Relaxed structures: Fm-3m BaO(100) on Cmce Bi2TeO6(010)

2 cells of BaO(100) on 1 of Bi2TeO6(010), with [010] along [100]; the film is strained by −2.6% and −2.8% in the plane and +2.2% along its normal. The learned potential PET-MAD placed the film on the substrate, for up to three pairs of terminations. DFT then relaxed up to 6 Å on each side of the interface, with the rest of the substrate held and the rest of the film rigid, and the same atoms of each slab alone.

The strained slab of Fm-3m BaO(100) alone (14 Ba and 14 O atoms), relaxed in r2SCAN+rVV10:
28
Lattice="5.362 0 0 0 5.3732 0 0 0 30.24" pbc="T T F"
Ba 2.539 2.59 6.68
Ba 5.22 5.277 6.68
O 5.22 2.585 6.843
O 2.538 5.269 6.843
O 2.539 2.59 9.373
O 5.219 5.278 9.373
Ba 5.22 2.591 9.475
Ba 2.539 5.277 9.475
Ba 2.54 2.593 12.304
O 5.221 2.593 12.304
O 2.54 5.28 12.304
Ba 5.221 5.28 12.304
O 2.54 2.593 15.122
Ba 5.221 2.593 15.122
Ba 2.54 5.28 15.122
O 5.221 5.28 15.122
Ba 2.54 2.593 17.94
O 5.221 2.593 17.94
O 2.54 5.28 17.94
Ba 5.221 5.28 17.94
O 2.535 2.594 20.837
Ba 5.222 2.595 20.77
Ba 2.541 5.282 20.77
O 5.216 5.281 20.837
O 5.22 2.583 23.398
O 2.539 5.27 23.398
Ba 2.541 2.591 23.573
Ba 5.222 5.277 23.573
